Relaxed point defects in CaSi2O5 (P-1)

Each is one defect in a periodic cell, named by the atoms that it adds and removes. Nearby atoms may have rearranged, and its site needn't be the most stable one. Unless it was free, the lattice is the bulk crystal's, which may come from another functional.

One interstitial Na atom (Ca16NaO80Si32, charge +1), loosely relaxed in r2SCAN:
129
Lattice="-6.0627 -4.6685 7.0277 6.9773 -4.6666 7.0018 -4.7489 9.7587 7.0388" pbc="T T T"
O 0.296 -0.497 1.666
O -1.728 0.955 2.546
Si -0.702 -0.256 2.937
O -1.837 3.325 2.912
O -1.418 -1.692 3.241
O 0.117 0.118 4.265
Ca -1.274 2.021 4.757
O 4.01 -2.854 5.175
O -2.559 -2.832 5.231
O -1.874 4.357 5.227
Ca -0.247 -1.794 5.518
Si -3.861 0.147 5.472
O 2.078 -1.378 6.218
O -2.322 0.185 6.171
O -4.468 -1.336 6.317
O -3.791 5.867 6.309
Si -3.549 -2.668 6.517
Si 3.021 -2.695 6.453
O 1.662 0.938 6.518
O -4.816 0.994 6.545
Si -2.85 4.551 6.526
O -4.203 8.175 6.556
O -4.387 -3.989 6.9
O 2.156 -3.974 6.896
O -3.71 3.241 6.909
Si 0.427 -4.648 7.018
Si 1.074 2.501 7.028
O -0.625 1.859 7.103
O -0.172 -3.078 7.476
Si -1.465 0.55 7.52
O 3.899 -2.304 7.809
O -0.526 -0.767 7.763
O -2.694 -2.34 7.892
O -1.981 4.852 7.881
Ca 2.411 -0.389 8.265
Si 5.459 -2.267 8.541
Ca -4.753 -0.298 8.52
Ca -4.09 6.897 8.524
Si -1.164 -2.288 8.557
Si -0.435 4.942 8.571
O 0.778 -5.092 8.714
O 1.364 1.9 8.74
O -5.084 2.077 8.719
O -2.421 0.753 8.835
Ca -3.712 -4.173 9.24
Ca 2.891 -4.176 9.215
Ca -3.018 3.091 9.272
O -1.314 -3.7 9.578
O -7.14 3.479 9.6
O -0.613 3.515 9.605
O -5.141 -2.27 9.734
O 1.653 -2.266 9.677
Na 0.524 -0.505 9.75
O -4.408 4.973 9.758
O -0.73 5.859 9.95
Si -0.26 -4.893 9.961
O -1.408 -1.327 9.976
Si -6.079 2.308 10.004
Si 0.417 2.333 10.012
O -7.277 5.853 9.985
O -0.914 -6.377 10.195
O -6.72 0.823 10.299
O -0.461 1.051 10.524
Si -8.37 0.237 10.561
Si -2.069 0.262 10.594
O -3.663 -0.438 10.749
O 2.985 -0.384 10.727
O -2.916 6.806 10.813
O -3.069 -5.421 11.064
O 3.365 -5.423 11.077
Si -4.337 -1.892 11.066
Si 2.359 -1.868 11.07
O -2.697 1.782 11.137
Si -3.624 5.356 11.102
O 0.472 -4.502 11.329
O 1.306 2.703 11.29
O -3.266 -3.067 11.439
O -5.342 2.712 11.363
O 3.367 -3.057 11.494
O -2.587 4.16 11.502
Ca -0.895 -2.629 11.815
Ca -6.722 4.585 11.819
Ca -0.206 4.583 11.795
O 1.264 -1.589 12.266
O -1.559 -0.327 12.257
Si -3.436 -4.514 12.421
O -5.296 -1.651 12.362
O -4.641 5.593 12.365
Ca 0.271 -6.5 12.487
Si -9.286 2.704 12.491
Si -2.811 2.71 12.517
Ca -5.603 0.732 12.556
Ca 0.87 0.823 12.621
O -1.926 -4.411 13.239
O -1.234 2.746 13.162
O -7.753 2.802 13.197
O -3.368 1.199 13.422
Si -2.461 -0.144 13.607
O -3.737 3.537 13.613
Si 1.588 -2.092 14.012
O -3.289 -1.48 14.006
Si 2.195 5.077 14.016
O -0.097 -2.776 14.058
O 0.475 4.403 14.135
O -6.016 4.414 14.173
O 0.313 -7.77 14.462
Si -0.908 -4.084 14.492
O -5.542 -0.585 14.535
O 0.983 -0.536 14.493
Si -6.868 3.093 14.539
Si -0.374 3.086 14.53
O -0.02 -5.432 14.7
O -5.941 1.758 14.732
O 0.573 1.774 14.76
O -1.527 0.15 14.914
Si 0.007 0.258 15.61
Ca -3.692 2.277 15.584
O -1.816 -3.855 15.833
O -7.843 3.261 15.841
O -1.344 3.255 15.831
Ca -2.59 -1.612 16.327
O -3.952 0.304 16.746
Si -7.323 2.752 17.531
Si -0.835 2.757 17.553
O -2.492 2.137 17.848
O -1.949 -2.88 18.122
Si -3.179 0.67 18.1
O -2.135 -0.519 18.486
O -4.2 0.887 19.358

One interstitial Na atom (Ca16NaO80Si32, charge -1), loosely relaxed in r2SCAN:
129
Lattice="-6.0627 -4.6685 7.0277 6.9773 -4.6666 7.0018 -4.7489 9.7587 7.0388" pbc="T T T"
O 0.391 -0.372 1.693
O -1.774 0.915 2.6
Si -0.668 -0.219 2.958
O -1.33 -1.708 3.155
O 0.099 0.119 4.315
Ca -1.241 2.114 4.69
O 4.001 -2.909 5.186
O -2.446 -2.824 5.159
O -1.913 4.403 5.222
Ca -0.131 -1.801 5.518
Si -3.86 0.158 5.504
O -2.311 0.204 6.163
O 2.124 -1.41 6.307
Si -3.412 -2.681 6.443
O -4.392 -1.369 6.375
O -3.761 5.915 6.38
Si 3.083 -2.715 6.539
Si -2.855 4.564 6.545
O 1.738 0.886 6.589
O -4.813 0.964 6.642
O -4.191 8.215 6.582
O -4.299 -3.983 6.83
O 2.211 -4.036 6.893
O -3.723 3.261 6.944
O -0.572 1.826 7.089
O -0.038 -3.105 7.494
Si -1.438 0.533 7.5
O -0.494 -0.794 7.721
O -2.532 -2.477 7.82
O 3.981 -2.412 7.841
O -1.954 4.834 7.886
Na -4.92 -2.7 8.466
Ca 1.833 -0.337 8.528
Si -0.397 4.897 8.534
Si -1.02 -2.279 8.569
Ca -4.127 6.938 8.566
O 0.863 -5.182 8.709
Ca -4.891 -0.138 8.729
O 1.437 2.034 8.696
Si 5.519 -2.171 8.762
O -2.423 0.706 8.801
O -5.113 2.13 8.774
Ca -3.285 -4.374 9.216
Ca 2.918 -4.096 9.274
Ca -2.991 3.058 9.251
O -1.124 -3.728 9.611
O -7.18 3.517 9.607
O -0.603 3.462 9.554
O 1.515 -2.234 9.771
O -6.202 -1.838 9.773
O -4.413 4.954 9.758
O -1.376 -1.383 9.947
O 4.542 -1.318 9.935
O -0.664 5.817 9.938
Si -0.122 -4.962 9.99
Si -6.182 2.303 10.011
Si 0.423 2.257 9.95
O -7.224 5.872 9.96
O -0.882 -6.389 10.246
O -6.895 0.843 10.21
O -0.293 0.823 10.25
Si 3.976 -6.972 10.478
Si -1.949 0.177 10.524
Si 4.446 0.259 10.54
Si -1.22 7.355 10.544
O -3.586 -0.445 10.832
O -2.891 6.762 10.792
Si -4.112 -2.112 10.934
O 2.736 -0.237 10.988
O -3.068 -5.487 11.111
O 3.435 -5.425 11.101
Si 2.283 -1.825 11.118
O -2.487 1.767 11.087
Si -3.608 5.326 11.09
O 0.65 -4.589 11.337
O 1.199 2.666 11.294
O -5.406 2.635 11.369
O 3.282 -3.051 11.535
O -2.574 4.124 11.459
O -2.981 -3.094 11.718
Ca -0.761 -2.662 11.793
Ca -0.168 4.539 11.766
Ca -6.695 4.585 11.81
O -1.409 -0.314 12.239
O -5.158 -1.787 12.289
O 1.231 -1.683 12.379
Ca -5.51 0.558 12.423
O -4.605 5.561 12.366
Si -3.316 -4.56 12.524
Ca 0.943 0.705 12.499
Si -9.279 2.737 12.525
Si -2.754 2.674 12.476
Ca 0.14 -6.44 12.624
O -1.785 -4.597 13.222
O -7.737 2.834 13.195
O -1.216 2.782 13.169
O -3.316 1.18 13.327
Si -2.384 -0.153 13.536
O -3.715 3.497 13.566
Si -4.913 -2.19 13.982
O -3.226 -1.449 13.978
Si 2.168 5.104 14.008
Si 1.552 -2.118 14.053
O 0.522 4.397 14.131
Si -4.232 5.08 14.058
O -0.161 -2.793 14.164
O -5.977 4.396 14.213
O -5.53 -0.606 14.447
O 0.282 -7.771 14.468
O 0.967 -0.542 14.501
Si -6.807 3.036 14.517
Si -0.336 3.091 14.517
Si -1.017 -4.098 14.579
O -5.883 1.712 14.694
O 0.598 1.771 14.717
O -0.067 -5.384 14.805
O -1.53 0.22 14.895
Ca -3.59 2.212 15.521
Si 0.011 0.283 15.582
O -2.054 -3.844 15.82
O -7.78 3.157 15.836
O -1.291 3.28 15.826
Ca -2.594 -1.572 16.288
O -3.939 0.318 16.766
O -2.422 2.142 17.815
O -2.038 -2.832 18.138
Si -3.149 0.713 18.105
O -2.124 -0.486 18.509
O -4.183 0.926 19.352

One interstitial Na atom (Ca16NaO80Si32, atomic moments summing to 0.5 μB), loosely relaxed in r2SCAN:
129
Lattice="-6.0627 -4.6685 7.0277 6.9773 -4.6666 7.0018 -4.7489 9.7587 7.0388" pbc="T T T"
O 0.416 -0.354 1.684
O -1.704 0.959 2.623
Si -0.627 -0.22 2.957
O -1.317 -1.692 3.139
O 0.157 0.123 4.307
Ca -1.281 2.094 4.767
O 4.024 -2.904 5.214
O -2.408 -2.812 5.152
O -1.896 4.404 5.233
Ca -0.116 -1.823 5.514
Si -3.855 0.161 5.482
O -2.304 0.245 6.146
O 2.121 -1.394 6.316
Si -3.388 -2.686 6.419
O -4.368 -1.36 6.354
O -3.768 5.904 6.371
Si 3.071 -2.71 6.536
Si -2.855 4.562 6.546
O 1.722 0.91 6.589
O -4.81 0.973 6.616
O -4.181 8.202 6.585
O -4.303 -3.974 6.794
O 2.209 -4.028 6.901
O -3.729 3.256 6.917
Si 1.14 2.495 7
O -0.577 1.836 7.131
O -0.055 -3.112 7.488
Si -1.442 0.531 7.503
O -0.506 -0.799 7.71
O -2.55 -2.48 7.826
O 3.951 -2.392 7.865
O -1.956 4.83 7.891
Na -4.882 -2.567 8.309
Ca 1.8 -0.326 8.524
Si -1.028 -2.288 8.567
Si -0.404 4.901 8.559
Ca -4.125 6.929 8.565
O 0.859 -5.177 8.711
Si 5.479 -2.216 8.703
Ca -4.815 -0.049 8.679
O 1.44 2.029 8.718
O -2.437 0.7 8.796
O -5.099 2.157 8.761
Ca -3.336 -4.338 9.296
Ca 2.915 -4.12 9.267
Ca -2.984 3.065 9.255
O -1.144 -3.734 9.618
O -7.179 3.519 9.598
O -0.612 3.461 9.575
O 1.498 -2.246 9.732
O -4.393 4.959 9.753
O -1.393 -1.39 9.94
Si -0.123 -4.953 9.994
O -5.853 -1.85 9.963
O 4.787 -1.332 9.97
Si -6.163 2.323 10.006
Si 0.412 2.254 9.965
O -0.667 5.818 9.957
O -7.221 5.872 9.955
O -6.851 0.85 10.211
O -0.862 -6.395 10.26
O -0.308 0.819 10.259
Si -1.97 0.16 10.516
Si 4.501 0.247 10.541
Si -7.739 7.449 10.504
Si -1.208 7.354 10.557
O -3.649 -0.483 10.736
O -2.879 6.759 10.819
Si -4.387 -2.008 10.918
O 2.806 -0.319 10.922
O -3.04 -5.51 11.134
O 3.458 -5.425 11.088
Si 2.234 -1.857 11.1
O -2.526 1.736 11.086
Si -3.598 5.317 11.095
O 0.645 -4.577 11.346
O 1.196 2.653 11.307
O -5.394 2.655 11.366
O -3.244 -3.144 11.501
O 3.27 -3.056 11.492
O -2.57 4.106 11.461
Ca -0.879 -2.662 11.804
Ca -0.168 4.534 11.779
Ca -6.688 4.582 11.809
O -1.469 -0.342 12.22
O -5.222 -1.731 12.36
O 1.187 -1.69 12.351
O -4.6 5.55 12.367
Si -3.381 -4.556 12.505
Ca -5.57 0.621 12.492
Ca 0.937 0.699 12.5
Si -9.271 2.72 12.524
Si -2.761 2.663 12.477
Ca 0.184 -6.465 12.576
O -1.826 -4.484 13.198
O -7.731 2.813 13.205
O -1.215 2.763 13.164
O -3.337 1.17 13.334
Si -2.407 -0.158 13.543
O -3.707 3.493 13.575
Si 1.546 -2.11 14.032
O -3.221 -1.478 13.973
Si 2.19 5.085 14.007
O 0.525 4.399 14.149
Si -4.245 5.071 14.059
O -0.142 -2.817 14.177
O -5.976 4.393 14.204
O 0.287 -7.767 14.489
O -5.512 -0.593 14.499
O 0.958 -0.545 14.483
Si -6.816 3.05 14.535
Si -0.336 3.084 14.514
Si -1.007 -4.118 14.577
O -5.896 1.721 14.718
O 0.6 1.766 14.713
O -0.045 -5.421 14.831
O -1.531 0.21 14.885
Ca -3.605 2.215 15.529
Si 0.009 0.282 15.573
O -2.029 -3.906 15.835
O -1.293 3.272 15.825
O -7.777 3.187 15.858
Ca -2.588 -1.586 16.3
O -3.914 0.319 16.776
O -2.407 2.139 17.856
O -2.025 -2.854 18.136
Si -3.133 0.701 18.121
O -2.113 -0.506 18.515
O -4.181 0.918 19.364
